Relaxed structures from a DFT study of these cases:
- MoCl5 adsorbed on a full inhibitor layer of (dimethylamino)trimethylsilane (bound by SiMe3(NMe2) + H* → SiC3H9* + C2H7N; 2.5 per nm²) on a disordered RuO2 layer on Ru(0001), with 3.8 OH per nm² (a model of ruthenium's native oxide)
- the reaction MoCl5 → MoCl4* + Cl* at a full inhibitor layer of (dimethylamino)trimethylsilane (bound by SiMe3(NMe2) + H* → SiC3H9* + C2H7N; 2.5 per nm²) on a disordered RuO2 layer on Ru(0001), with 3.8 OH per nm² (a model of ruthenium's native oxide)
- the reaction O-[C3H9Si]* + MoCl5 → O-MoCl4* + [C3H9Si]Cl at a full inhibitor layer of (dimethylamino)trimethylsilane (bound by SiMe3(NMe2) + H* → SiC3H9* + C2H7N; 2.5 per nm²) on a disordered RuO2 layer on Ru(0001), with 3.8 OH per nm² (a model of ruthenium's native oxide)
- MoCl5 adsorbed on a full inhibitor layer of (dimethylamino)trimethylsilane (bound by SiMe3(NMe2) + H* → SiC3H9* + C2H7N; 2.5 per nm²), less one molecule per cell, on a disordered RuO2 layer on Ru(0001), with 3.8 OH per nm² (a model of ruthenium's native oxide)
- the reaction MoCl5 → MoCl4* + Cl* at a full inhibitor layer of (dimethylamino)trimethylsilane (bound by SiMe3(NMe2) + H* → SiC3H9* + C2H7N; 2.5 per nm²), less one molecule per cell, on a disordered RuO2 layer on Ru(0001), with 3.8 OH per nm² (a model of ruthenium's native oxide)
- the reaction O-[C3H9Si]* + MoCl5 → O-MoCl4* + [C3H9Si]Cl at a full inhibitor layer of (dimethylamino)trimethylsilane (bound by SiMe3(NMe2) + H* → SiC3H9* + C2H7N; 2.5 per nm²), less one molecule per cell, on a disordered RuO2 layer on Ru(0001), with 3.8 OH per nm² (a model of ruthenium's native oxide)

They can include metastable forms and reference structures, such as a clean host or a free molecule. Learned potentials proposed many of the starting structures, and made any amorphous part.

A slab (C12H38O35Ru91Si4, net moment 1.9 μB), relaxed in r2SCAN+rVV10 with the first 25 atoms held:
180
Lattice="13.485 0 0 -6.7425 11.6784 0 0 0 27.5" pbc="T T F"
Ru 1.348 0.779 6
Ru 4.045 0.779 6
Ru 6.742 0.779 6
Ru 9.439 0.779 6
Ru 12.136 0.779 6
Ru 0 3.114 6
Ru 2.697 3.114 6
Ru 5.394 3.114 6
Ru 8.091 3.114 6
Ru 10.788 3.114 6
Ru -1.349 5.45 6
Ru 1.348 5.45 6
Ru 4.045 5.45 6
Ru 6.742 5.45 6
Ru 9.439 5.45 6
Ru -2.697 7.786 6
Ru 0 7.786 6
Ru 2.697 7.786 6
Ru 5.394 7.786 6
Ru 8.091 7.786 6
Ru -4.046 10.121 6
Ru -1.349 10.121 6
Ru 1.348 10.121 6
Ru 4.045 10.121 6
Ru 6.742 10.121 6
Ru 5.385 1.562 8.032
Ru 1.339 3.897 8.028
Ru 4.034 3.903 8.045
Ru 9.431 3.879 8.015
Ru -2.679 6.226 8.019
Ru -0.015 6.244 8.03
Ru -4.043 8.544 8.033
Ru -1.344 8.57 8.046
Ru 1.358 8.568 8.035
Ru 6.742 8.562 8.019
Ru -5.377 10.916 8.042
Ru -2.702 10.889 8.04
Ru 0.004 1.538 8.064
Ru 8.098 1.546 8.066
Ru 10.782 1.544 8.075
Ru 2.669 1.567 8.076
Ru -1.358 3.893 8.056
Ru 6.741 3.881 8.062
Ru 2.732 6.238 8.055
Ru 5.409 6.207 8.075
Ru 8.071 6.236 8.05
Ru 4.072 8.588 8.072
Ru 0.001 10.894 8.057
Ru 2.715 10.889 8.103
Ru 5.395 10.912 8.073
Ru 9.437 5.422 10.026
Ru 1.35 5.522 10.029
Ru 6.679 0.754 10.112
Ru 4.035 0.873 10.108
Ru 5.371 3.092 10.113
Ru 8.097 3.059 10.112
Ru 10.743 3.094 10.057
Ru -0.029 3.183 10.076
Ru 2.61 3.174 10.145
Ru 6.772 5.36 10.146
Ru -2.685 7.738 10.08
Ru 5.423 7.691 10.147
Ru -0.008 7.797 10.105
Ru 2.774 7.789 10.11
Ru 8.167 7.779 10.113
Ru 1.253 10.03 10.148
Ru -4.004 10.066 10.099
Ru 6.824 10.26 10.078
Ru 1.306 0.831 10.205
Ru 12.163 0.81 10.186
Ru 9.431 0.853 10.199
Ru -1.297 5.441 10.16
Ru 4.102 5.451 10.162
Ru -1.299 10.122 10.152
Ru 4.254 10.045 10.283
O 2.616 10.771 11.385
O -0.578 4.265 11.755
O -2.701 9.891 11.782
O 8.852 2.18 11.933
O 9.499 5.091 11.935
O 6.555 0.583 12.039
O 3.988 1.3 11.986
O 1.22 6.065 12.008
O 2.248 3.459 12.124
O 5.694 7.359 12.06
O 8.47 7.662 12.105
O 2.996 7.947 12.09
O 11.874 1.075 12.215
Ru 6.831 8.907 12.246
O 5.072 9.915 12.233
O 1.276 0.977 12.25
O 6.877 4.82 12.276
Ru -3.923 11.489 12.331
Ru 4.118 3.241 12.391
Ru 6.499 11.332 12.411
Ru 6.833 2.47 12.488
O 4.159 5.267 12.476
Ru -0.243 7.487 12.632
Ru -2.985 8.051 12.611
Ru -2.154 5.497 12.679
Ru 1.698 9.388 12.668
Ru -0.804 10.456 12.787
O -5.4 10.245 12.923
Ru 0.845 4.545 13.164
Ru 8.263 5.886 13.218
O 10.999 3.671 13.273
Ru 2.661 6.45 13.288
Ru 5.807 6.004 13.499
O -1.399 8.697 13.55
O 5.349 2.774 13.604
O -0.554 5.842 13.746
Ru 12.041 2.081 13.825
Ru 9.312 2.796 13.751
O -3.382 6.538 13.785
O 1.293 7.841 13.812
O 0.762 10.576 13.796
O -2.461 11.213 13.835
O 0.103 2.993 14.004
H 7.749 0.757 14.103
O 7.664 1.727 14.229
H 3.823 10.061 14.176
O 8.457 4.303 14.282
O 7.16 7.102 14.287
H 4.41 7.987 14.327
O 12.801 0.271 14.431
O 4.29 7.031 14.431
O 2.129 5 14.693
O 10.528 1.983 14.918
O 5.89 4.861 15.019
H 1.733 0.466 15.227
H -4.192 8.997 15.203
C 3.736 10.421 15.213
H 2.959 11.187 15.231
H 6.71 8.972 15.366
H 3.022 1.636 15.532
Si -2.784 11.043 15.47
Si 5.41 11.104 15.719
C 2.647 0.645 15.802
H -2.567 8.592 15.779
C -3.378 9.317 15.863
H 3.407 9.598 15.855
H 5.968 0.677 16.036
H -0.833 5.537 16.083
C 6.569 9.722 16.147
H -0.454 10.62 16.164
H -0.431 3.829 16.342
Si 1.644 5.212 16.304
H 1.254 7.642 16.315
H 9 5.218 16.372
H 7.551 10.127 16.393
C -1.194 11.4 16.361
H 8.237 6.81 16.483
H 2.976 7.299 16.525
C -0.162 4.853 16.603
Si 6.48 5.025 16.574
H 7.212 2.685 16.662
C 8.181 5.776 16.824
C 1.972 6.977 16.799
H 2.376 0.665 16.861
H 3.612 3.806 16.866
H -3.766 9.264 16.885
H 6.198 9.201 17.035
H 11.321 1.354 17.089
H 5.304 7.13 17.052
C 12.057 0.557 17.197
H 5.535 2.799 17.191
H 2.091 2.994 17.237
C 6.51 3.286 17.245
C 2.613 3.951 17.276
H -0.45 1.011 17.379
H -1.353 11.449 17.441
C 5.359 6.16 17.55
H -0.328 4.968 17.68
H 4.346 5.79 17.676
H 8.337 5.779 17.91
H 1.863 7.084 17.883
H 5.054 11.652 18.085
H 6.835 3.281 18.289
H 2.709 4.235 18.327
H 5.791 6.318 18.543

A slab (C12Cl5H38MoO35Ru91Si4, net moment 1.4 μB), relaxed in r2SCAN+rVV10 with the first 25 atoms held:
186
Lattice="13.485 0 0 -6.7425 11.6784 0 0 0 30" pbc="T T F"
Ru 1.348 0.779 6
Ru 4.045 0.779 6
Ru 6.742 0.779 6
Ru 9.439 0.779 6
Ru 12.136 0.779 6
Ru 0 3.114 6
Ru 2.697 3.114 6
Ru 5.394 3.114 6
Ru 8.091 3.114 6
Ru 10.788 3.114 6
Ru -1.349 5.45 6
Ru 1.348 5.45 6
Ru 4.045 5.45 6
Ru 6.742 5.45 6
Ru 9.439 5.45 6
Ru -2.697 7.786 6
Ru 0 7.786 6
Ru 2.697 7.786 6
Ru 5.394 7.786 6
Ru 8.091 7.786 6
Ru -4.046 10.121 6
Ru -1.349 10.121 6
Ru 1.348 10.121 6
Ru 4.045 10.121 6
Ru 6.742 10.121 6
Ru 5.381 1.553 8.039
Ru -1.351 3.899 8.049
Ru 1.344 3.904 8.031
Ru 4.026 3.904 8.038
Ru 6.733 3.877 8.031
Ru 9.427 3.876 8.013
Ru -2.673 6.226 8.027
Ru -0.017 6.245 8.046
Ru 2.718 6.237 8.044
Ru 8.085 6.242 8.04
Ru -4.042 8.549 8.041
Ru -1.342 8.569 8.05
Ru 1.349 8.573 8.032
Ru 6.742 8.554 8.024
Ru -5.38 10.917 8.037
Ru -2.705 10.897 8.039
Ru 0.01 1.546 8.062
Ru 10.786 1.542 8.064
Ru 2.68 1.568 8.082
Ru 8.095 1.552 8.084
Ru 5.404 6.23 8.058
Ru 4.082 8.591 8.077
Ru -0.001 10.892 8.057
Ru 2.709 10.881 8.1
Ru 5.391 10.907 8.063
Ru 9.448 5.435 10.029
Ru 6.673 0.755 10.128
Ru 5.41 3.075 10.098
Ru 10.701 3.068 10.067
Ru -0.023 3.174 10.072
Ru 6.783 5.375 10.079
Ru 1.348 5.522 10.051
Ru 4.093 5.466 10.127
Ru -2.693 7.735 10.089
Ru 0.009 7.792 10.129
Ru 2.757 7.796 10.084
Ru 8.162 7.771 10.136
Ru -4.007 10.07 10.096
Ru 6.822 10.241 10.056
Ru 1.317 0.818 10.199
Ru 12.186 0.826 10.151
Ru 4.035 0.88 10.156
Ru 9.453 0.856 10.199
Ru 8.098 3.054 10.185
Ru 2.598 3.17 10.155
Ru -1.311 5.461 10.199
Ru 5.424 7.696 10.189
Ru 1.242 10.032 10.152
Ru -1.309 10.134 10.165
Ru 4.245 10.069 10.274
O 2.592 10.776 11.375
O 9.4 2.467 11.665
O -0.785 4.179 11.754
O -2.756 9.886 11.774
O 9.538 5.114 11.938
O 6.447 0.742 12.061
O 12.156 1.265 12.097
O 4.006 1.376 12.069
O 2.21 3.37 12.122
O 6.965 4.839 12.083
O 1.239 5.912 12.054
O 2.953 8 12.051
O 1.333 0.995 12.248
O 5.619 7.426 12.151
O 8.39 7.608 12.167
Ru 6.808 8.934 12.25
O 5.084 10.016 12.196
O 4.062 5.328 12.255
Ru 6.643 2.707 12.367
Ru 4.133 3.293 12.392
Ru 6.545 11.404 12.358
Ru -3.876 11.534 12.351
Ru -0.196 7.374 12.641
Ru -3.021 8.04 12.604
Ru -2.184 5.455 12.731
Ru 1.663 9.418 12.676
Ru -0.847 10.513 12.752
O -5.38 10.277 12.872
Ru 0.692 4.279 13.14
Ru 8.256 5.835 13.233
Ru 2.714 6.513 13.233
Ru 5.748 5.815 13.302
O -1.379 8.676 13.416
O 10.133 0.891 13.639
O 5.501 3.738 13.693
O 11.006 3.79 13.744
O 0.71 10.634 13.749
Ru 9.433 2.609 13.756
O -0.533 5.727 13.774
O -3.419 6.555 13.792
O 1.3 7.855 13.818
H 7.62 0.874 13.881
Ru 11.733 1.962 13.902
O -2.468 11.213 13.861
O 7.602 1.85 13.991
O -0.005 2.794 13.969
O 12.659 0.203 14.348
O 2.129 4.915 14.444
O 7.027 6.649 14.428
O 4.324 6.809 14.412
H 3.534 9.965 14.358
H 6.088 8.778 14.475
O 8.496 4.339 14.6
H -4.073 8.9 15.065
H 7.517 9.554 15.214
H 4.242 6.522 15.331
H 1.749 0.424 15.36
C 6.463 9.329 15.351
C 3.654 10.299 15.4
Si -2.765 10.986 15.5
H 3.059 1.587 15.577
Si 5.43 10.847 15.582
H 2.902 11.056 15.612
H -2.534 8.548 15.841
C -3.367 9.252 15.825
C 2.693 0.603 15.886
Cl 10.342 2.295 15.996
H 6.05 0.534 16.065
H 4.111 3.669 16.087
Si 1.998 4.963 16.132
H 3.488 9.436 16.052
H 6.373 8.619 16.176
H -0.449 10.464 16.15
H 0.551 6.941 16.311
H 2.232 7.458 16.315
H 0.893 2.748 16.397
H -0.293 4.063 16.359
C -1.153 11.271 16.369
Mo 8.527 4.593 16.51
Cl -2.877 5.61 16.47
Cl 6.896 2.962 16.719
C 0.7 3.773 16.714
C 3.688 4.434 16.742
C 1.55 6.685 16.675
H 4.441 5.227 16.815
O 7.602 5.934 16.817
H -3.883 9.176 16.787
H 2.479 0.649 16.957
C 5.821 11.64 17.223
H 12.322 1.023 17.26
H -6.6 11.53 17.442
H -1.299 11.304 17.453
H 4.538 7.408 17.597
H 3.611 3.998 17.743
H 0.678 3.796 17.808
H 1.534 6.734 17.767
H 5.262 11.146 18.023
H 5.593 8.548 18.437
C 4.658 7.991 18.515
H 3.835 8.706 18.576
Cl 9.121 3.934 18.664
H 5.9 4.945 19.049
H 2.789 5.402 19.506
H 7.035 6.117 19.713
C 6.072 5.632 19.883
Si 4.705 6.877 20.012
C 3.056 6.074 20.325
H 2.265 6.819 20.426
H 6.154 5.038 20.795
H 3.082 5.487 21.244
Cl 5.1 8.113 21.635

A slab (C9Cl4H29MoO35Ru91Si3, net moment 1.3 μB), relaxed in r2SCAN+rVV10 with the first 25 atoms held:
172
Lattice="13.485 0 0 -6.7425 11.6784 0 0 0 30" pbc="T T F"
Ru 1.348 0.779 6
Ru 4.045 0.779 6
Ru 6.742 0.779 6
Ru 9.439 0.779 6
Ru 12.136 0.779 6
Ru 0 3.114 6
Ru 2.697 3.114 6
Ru 5.394 3.114 6
Ru 8.091 3.114 6
Ru 10.788 3.114 6
Ru -1.349 5.45 6
Ru 1.348 5.45 6
Ru 4.045 5.45 6
Ru 6.742 5.45 6
Ru 9.439 5.45 6
Ru -2.697 7.786 6
Ru 0 7.786 6
Ru 2.697 7.786 6
Ru 5.394 7.786 6
Ru 8.091 7.786 6
Ru -4.046 10.121 6
Ru -1.349 10.121 6
Ru 1.348 10.121 6
Ru 4.045 10.121 6
Ru 6.742 10.121 6
Ru 5.381 1.553 8.039
Ru -1.351 3.899 8.049
Ru 1.344 3.904 8.032
Ru 4.025 3.904 8.039
Ru 6.734 3.877 8.031
Ru 9.427 3.875 8.012
Ru -2.672 6.226 8.027
Ru -0.017 6.244 8.046
Ru 2.718 6.237 8.045
Ru 8.085 6.243 8.04
Ru -4.042 8.549 8.041
Ru -1.342 8.569 8.05
Ru 1.35 8.573 8.032
Ru 6.742 8.554 8.024
Ru -5.38 10.917 8.038
Ru -2.704 10.897 8.039
Ru 0.011 1.545 8.062
Ru 10.787 1.542 8.064
Ru 2.679 1.568 8.083
Ru 8.096 1.553 8.084
Ru 5.404 6.23 8.058
Ru 4.082 8.59 8.078
Ru -0.001 10.892 8.056
Ru 2.71 10.881 8.099
Ru 5.392 10.907 8.063
Ru 9.449 5.434 10.029
Ru 6.672 0.754 10.126
Ru 5.411 3.076 10.098
Ru 10.702 3.067 10.066
Ru -0.026 3.175 10.071
Ru 6.783 5.375 10.078
Ru 1.348 5.522 10.052
Ru 4.093 5.466 10.128
Ru -2.693 7.734 10.089
Ru 0.007 7.792 10.128
Ru 2.758 7.795 10.085
Ru 8.163 7.772 10.136
Ru 1.243 10.033 10.15
Ru -4.005 10.071 10.098
Ru 6.823 10.238 10.056
Ru 1.319 0.817 10.204
Ru 12.187 0.827 10.151
Ru 4.034 0.88 10.156
Ru 9.454 0.856 10.199
Ru 8.097 3.053 10.187
Ru 2.596 3.171 10.156
Ru -1.31 5.458 10.198
Ru 5.425 7.696 10.19
Ru -1.309 10.133 10.164
Ru 4.247 10.068 10.274
O 2.595 10.778 11.372
O 9.405 2.467 11.665
O -0.772 4.183 11.757
O -2.754 9.884 11.779
O 9.541 5.111 11.937
O 6.439 0.739 12.057
O 12.164 1.268 12.097
O 4.002 1.377 12.069
O 2.209 3.378 12.126
O 6.966 4.837 12.08
O 1.236 5.921 12.056
O 2.96 7.998 12.051
O 5.621 7.426 12.151
O 8.397 7.608 12.166
O 5.087 10.015 12.199
O 1.336 0.995 12.252
O 4.063 5.328 12.257
Ru 6.811 8.933 12.251
Ru 6.638 2.702 12.363
Ru 4.131 3.293 12.394
Ru 6.548 11.404 12.358
Ru -3.874 11.532 12.356
Ru -0.201 7.381 12.642
Ru -3.015 8.036 12.606
Ru -2.18 5.455 12.73
Ru 1.666 9.416 12.666
Ru -0.843 10.51 12.749
O -5.381 10.276 12.879
Ru 0.698 4.291 13.15
Ru 8.258 5.834 13.228
Ru 2.715 6.513 13.237
Ru 5.75 5.817 13.299
O -1.378 8.679 13.431
O 10.148 0.891 13.639
O 5.501 3.734 13.692
O 11.009 3.793 13.746
O 0.722 10.64 13.737
Ru 9.441 2.607 13.752
O -0.534 5.735 13.775
O -3.416 6.55 13.793
O 1.302 7.859 13.81
H 7.637 0.862 13.858
Ru 11.741 1.966 13.902
O -2.452 11.219 13.861
O 7.617 1.838 13.973
O 0 2.804 13.976
O 12.667 0.206 14.346
O 7.035 6.659 14.416
O 4.327 6.801 14.416
O 2.121 4.933 14.468
H 6.027 8.768 14.529
H 3.505 9.961 14.465
O 8.477 4.326 14.586
H -4.102 8.963 15.013
H 7.487 9.509 15.239
H 4.251 6.481 15.325
H 1.876 0.574 15.391
C 6.427 9.324 15.388
C 3.656 10.353 15.481
Si -2.724 10.983 15.503
Si 5.444 10.877 15.605
H 3.262 1.635 15.684
H 2.917 11.13 15.666
H -2.611 8.537 15.845
C -3.413 9.276 15.805
C 2.821 0.665 15.938
Cl 10.344 2.298 16
H 6.182 0.386 16.053
Si 1.926 5.053 16.15
H -0.44 10.301 16.122
H 4.263 4.155 16.193
H 0.288 6.9 16.206
H 6.325 8.64 16.235
H 3.488 9.529 16.184
H 1.924 7.552 16.315
H 1.021 2.746 16.397
H -0.272 3.956 16.391
C -1.083 11.154 16.352
Mo 8.465 4.561 16.5
Cl -2.951 5.607 16.493
C 1.28 6.729 16.631
Cl 6.848 2.912 16.666
C 0.745 3.746 16.731
H -3.968 9.213 16.745
C 3.647 4.778 16.847
O 7.519 5.887 16.799
H 2.59 0.674 17.007
H 4.201 5.7 17.057
C 12.629 0.024 17.217
H 12.474 1.103 17.203
H -1.219 11.189 17.437
H -6.546 11.52 17.447
H 1.192 6.769 17.721
H 0.735 3.751 17.826
H 3.579 4.261 17.807
H 5.288 11.293 18.035
Cl 9.038 3.895 18.658

A slab (C9Cl5H30MoO35Ru91Si3, net moment 3.7 μB), relaxed in r2SCAN+rVV10 with the first 25 atoms held:
174
Lattice="13.485 0 0 -6.7425 11.6784 0 0 0 25" pbc="T T F"
Ru 1.348 0.779 6
Ru 4.045 0.779 6
Ru 6.742 0.779 6
Ru 9.439 0.779 6
Ru 12.136 0.779 6
Ru 0 3.114 6
Ru 2.697 3.114 6
Ru 5.394 3.114 6
Ru 8.091 3.114 6
Ru 10.788 3.114 6
Ru -1.349 5.45 6
Ru 1.348 5.45 6
Ru 4.045 5.45 6
Ru 6.742 5.45 6
Ru 9.439 5.45 6
Ru -2.697 7.786 6
Ru 0 7.786 6
Ru 2.697 7.786 6
Ru 5.394 7.786 6
Ru 8.091 7.786 6
Ru -4.046 10.121 6
Ru -1.349 10.121 6
Ru 1.348 10.121 6
Ru 4.045 10.121 6
Ru 6.742 10.121 6
Ru 5.39 1.557 8.03
Ru -1.343 3.902 8.038
Ru 1.341 3.894 8.033
Ru 9.421 3.875 8.018
Ru -2.68 6.224 8.026
Ru -0.023 6.241 8.038
Ru 2.718 6.235 8.048
Ru 8.08 6.247 8.034
Ru -4.045 8.544 8.042
Ru -1.354 8.564 8.041
Ru 1.347 8.571 8.033
Ru 6.745 8.562 8.031
Ru -5.378 10.916 8.042
Ru -2.71 10.898 8.034
Ru 0.005 1.535 8.078
Ru 10.796 1.532 8.053
Ru 2.67 1.572 8.083
Ru 8.093 1.551 8.078
Ru 4.042 3.894 8.066
Ru 6.751 3.869 8.051
Ru 5.39 6.223 8.055
Ru 4.072 8.593 8.069
Ru -0.003 10.899 8.059
Ru 2.707 10.875 8.078
Ru 5.394 10.922 8.071
Ru 10.726 3.058 10.038
Ru 9.43 5.428 10.019
Ru 1.337 5.528 10.032
Ru 6.665 0.734 10.129
Ru 4.032 0.877 10.12
Ru 5.421 3.079 10.099
Ru -0.05 3.186 10.077
Ru 6.754 5.404 10.071
Ru 4.075 5.464 10.148
Ru -2.704 7.721 10.088
Ru -0.024 7.803 10.103
Ru 2.755 7.799 10.094
Ru 8.157 7.776 10.146
Ru 1.252 10.043 10.134
Ru -3.988 10.07 10.104
Ru -1.312 10.112 10.118
Ru 6.813 10.267 10.068
Ru 1.321 0.822 10.227
Ru 9.459 0.835 10.181
Ru 12.183 0.833 10.239
Ru 8.078 3.019 10.211
Ru 2.603 3.169 10.175
Ru -1.315 5.444 10.196
Ru 5.402 7.703 10.156
Ru 4.232 10.071 10.279
O 2.582 10.773 11.397
O 9.573 2.398 11.613
O -0.631 4.226 11.78
O -2.779 9.791 11.825
O 9.508 5.052 11.907
O 6.408 0.458 12.026
O 3.98 1.319 12.003
O 6.689 5.089 12.039
O 1.167 6.058 11.995
O 2.217 3.456 12.116
O 5.593 7.466 12.1
O 2.942 7.972 12.073
O 11.96 1.167 12.244
O 8.379 7.605 12.186
Ru 6.794 8.947 12.234
O 5.063 10.003 12.195
O 1.314 1.012 12.265
Ru -3.914 11.49 12.34
Ru 4.099 3.273 12.364
O 4.064 5.311 12.355
Ru 6.503 11.405 12.394
Ru -0.325 7.44 12.645
Ru -3.078 7.937 12.64
Ru 1.621 9.334 12.619
Ru 7.027 2.224 12.724
Ru -2.185 5.422 12.739
Ru -0.92 10.298 12.739
O -5.407 10.28 12.895
Ru 0.805 4.503 13.179
Ru 8.151 5.717 13.152
Ru 2.62 6.474 13.26
Ru 5.686 6.011 13.426
O 5.469 2.744 13.469
O 8.268 1.13 13.604
Ru 9.554 2.55 13.625
O 11.073 3.711 13.623
O -1.508 8.584 13.608
O 8.014 3.841 13.681
O -0.572 5.805 13.781
O -3.474 6.408 13.799
O 1.244 7.825 13.802
O -2.453 11.162 13.828
O 0.637 10.477 13.91
H 1.009 11.417 13.884
O 0.201 2.97 13.961
Ru 12.089 2.041 14.086
H 3.539 10.171 14.229
O 4.232 7.081 14.376
H 6.031 8.776 14.354
O 12.694 0.181 14.454
O 7.235 6.653 14.473
O 2.168 5.042 14.655
O 5.476 4.777 14.879
H 2.461 1.452 15.11
H 4.154 6.753 15.285
C 6.366 9.216 15.304
H 7.446 9.36 15.281
C 3.603 10.509 15.274
H -5.1 11.572 15.25
H 3.029 11.432 15.386
H 6.261 4.809 15.452
Si -2.652 11.295 15.495
C 2.461 0.499 15.647
O 9.291 2.653 15.552
Si 5.414 10.771 15.635
H 5.537 1.613 15.749
H -3.499 8.973 15.786
H 3.142 9.754 15.915
H 6.466 0.125 16.012
H 0.077 6.98 16.144
H 6.155 8.448 16.052
C 5.502 0.611 16.184
H -1.79 9.074 16.198
Si 1.833 5.237 16.311
H -0.657 5.381 16.279
C -2.742 9.603 16.264
Cl 11.965 2.583 16.365
H 1.276 2.856 16.627
Cl 9.875 5.354 16.619
C 0.172 6.001 16.619
H 2.24 0.714 16.695
H 3.067 7.393 16.755
H 2.993 3.163 16.957
H 4.146 5.974 17
C 1.981 3.558 17.073
C 3.122 6.353 17.09
Mo 9.519 3.132 17.211
H 5.394 0.723 17.267
H -3.006 9.687 17.322
H 0.049 0.044 17.449
C 5.802 11.268 17.382
H 0.059 6.135 17.7
H 11.821 0.269 17.826
Cl 7.391 3.661 17.849
Cl 9.219 0.955 18.006
H 5.817 10.35 17.979
H 1.754 3.619 18.141
H 2.899 6.372 18.161
Cl 10.776 3.555 19.124

A slab (C9Cl5H30MoO35Ru91Si3, net moment 2.9 μB), relaxed in r2SCAN+rVV10 with the first 25 atoms held:
174
Lattice="13.485 0 0 -6.7425 11.6784 0 0 0 25" pbc="T T F"
Ru 1.348 0.779 6
Ru 4.045 0.779 6
Ru 6.742 0.779 6
Ru 9.439 0.779 6
Ru 12.136 0.779 6
Ru 0 3.114 6
Ru 2.697 3.114 6
Ru 5.394 3.114 6
Ru 8.091 3.114 6
Ru 10.788 3.114 6
Ru -1.349 5.45 6
Ru 1.348 5.45 6
Ru 4.045 5.45 6
Ru 6.742 5.45 6
Ru 9.439 5.45 6
Ru -2.697 7.786 6
Ru 0 7.786 6
Ru 2.697 7.786 6
Ru 5.394 7.786 6
Ru 8.091 7.786 6
Ru -4.046 10.121 6
Ru -1.349 10.121 6
Ru 1.348 10.121 6
Ru 4.045 10.121 6
Ru 6.742 10.121 6
Ru 10.801 1.538 8.041
Ru 5.385 1.557 8.026
Ru -1.348 3.903 8.03
Ru 1.335 3.909 8.023
Ru 4.027 3.909 8.037
Ru 6.742 3.886 8.043
Ru 9.425 3.894 8.012
Ru -2.697 6.223 8.042
Ru -0.017 6.246 8.036
Ru -4.044 8.545 8.046
Ru -1.349 8.569 8.049
Ru 1.352 8.574 8.039
Ru 6.75 8.56 8.033
Ru -5.379 10.922 8.039
Ru -2.703 10.89 8.041
Ru 0.003 1.539 8.062
Ru 8.089 1.548 8.059
Ru 2.673 1.57 8.072
Ru 2.726 6.235 8.057
Ru 5.408 6.207 8.084
Ru 8.083 6.229 8.078
Ru 4.079 8.588 8.069
Ru 0 10.889 8.067
Ru 2.708 10.866 8.082
Ru 5.4 10.919 8.066
Ru 10.721 3.056 10.027
Ru 6.679 0.767 10.112
Ru 9.458 0.832 10.126
Ru 4.031 0.899 10.114
Ru 5.409 3.087 10.083
Ru -0.049 3.196 10.056
Ru 2.573 3.172 10.126
Ru 9.418 5.402 10.102
Ru 1.346 5.539 10.052
Ru -2.685 7.739 10.107
Ru 0.002 7.796 10.117
Ru 2.755 7.806 10.088
Ru 8.164 7.767 10.146
Ru -4.016 10.066 10.109
Ru 6.826 10.279 10.075
Ru 12.191 0.836 10.221
Ru 1.319 0.852 10.205
Ru 8.11 3.027 10.16
Ru -1.298 5.436 10.151
Ru 6.773 5.367 10.155
Ru 4.098 5.469 10.181
Ru 5.431 7.704 10.157
Ru 1.245 10.036 10.17
Ru -1.307 10.121 10.161
Ru 4.256 10.07 10.271
O 2.611 10.814 11.371
O 9.486 2.356 11.541
O -0.619 4.278 11.723
O -2.756 9.992 11.765
O 3.962 1.413 11.97
O 2.96 8.111 12.04
O 6.538 0.802 12.052
O 2.171 3.53 12.117
O 9.377 4.949 12.078
O 1.266 6.095 12.053
O 5.676 7.445 12.081
O 11.991 1.199 12.19
O 8.39 7.623 12.18
O 5.084 10.001 12.189
O 1.272 1.063 12.254
Ru 4.059 3.387 12.303
Ru 6.818 8.975 12.252
Ru -3.934 11.586 12.32
Ru 6.666 2.806 12.403
O 6.812 4.922 12.365
O 4.132 5.406 12.449
Ru 6.485 11.429 12.406
Ru -0.186 7.56 12.62
Ru -3.052 8.161 12.611
Ru -2.204 5.549 12.66
Ru 1.712 9.548 12.747
Ru -0.834 10.638 12.78
O -5.41 10.325 12.915
Ru 0.759 4.517 13.15
Ru 9.177 3.144 13.335
Ru 2.737 6.649 13.279
O 11.01 3.775 13.376
Ru 8.223 5.946 13.369
O -1.409 8.79 13.43
Ru 5.757 6.128 13.557
O 5.166 2.891 13.666
O -0.597 5.913 13.682
O -3.386 6.621 13.759
O 1.312 7.961 13.838
O 0.66 10.688 13.824
O -2.504 11.331 13.812
O 0.048 3.027 13.942
H 3.833 9.677 13.919
H 7.758 1.178 13.983
O 7.6 2.143 14.031
Ru 11.914 2.159 14.045
O 10.078 1.678 14.079
O 4.328 7.265 14.427
O 12.564 0.305 14.497
O 7.161 7.078 14.478
H 2.949 11.151 14.524
O 2.099 5.214 14.593
H 5.441 4.06 14.78
C 3.524 10.263 14.794
O 8.728 4.364 14.904
H 1.49 0.259 15.088
H 2.512 1.701 15.129
O 5.525 4.996 15.061
H 6.825 9.172 15.069
H 4.241 6.974 15.347
H -4.015 9.141 15.397
H 2.954 9.653 15.497
Si -2.869 11.337 15.455
C 2.352 0.718 15.579
Si 5.107 10.927 15.592
H 5.567 1.384 15.931
H -2.33 8.964 15.903
H 0.197 7.346 16.041
C -3.216 9.596 15.994
C 6.37 9.62 15.951
Cl 11.561 3.171 16.14
Si 1.752 5.421 16.249
H -0.697 5.829 16.184
H -0.509 11.447 16.17
C 5.343 0.386 16.316
H 0.968 3.081 16.477
C 0.184 6.368 16.527
H 5.94 8.798 16.53
H 7.176 10.056 16.547
H 2.081 0.875 16.626
Mo 9.057 4.327 16.728
Cl -3.434 6.404 16.709
H 3.159 7.425 16.838
Cl 8.26 2.147 16.914
H 4.132 5.909 16.903
H 2.65 3.254 17.013
C 1.668 3.731 17.002
H -3.544 9.552 17.037
H 10.544 0.744 17.112
C 3.148 6.356 17.075
C 11.386 0.059 17.193
H 5.175 0.469 17.392
Cl 7.161 5.2 17.542
H 12.227 0.602 17.629
H 0.072 6.526 17.605
H 4.366 10.938 17.888
H 1.321 3.822 18.036
H 2.964 6.295 18.152
Cl 10.138 3.949 18.748
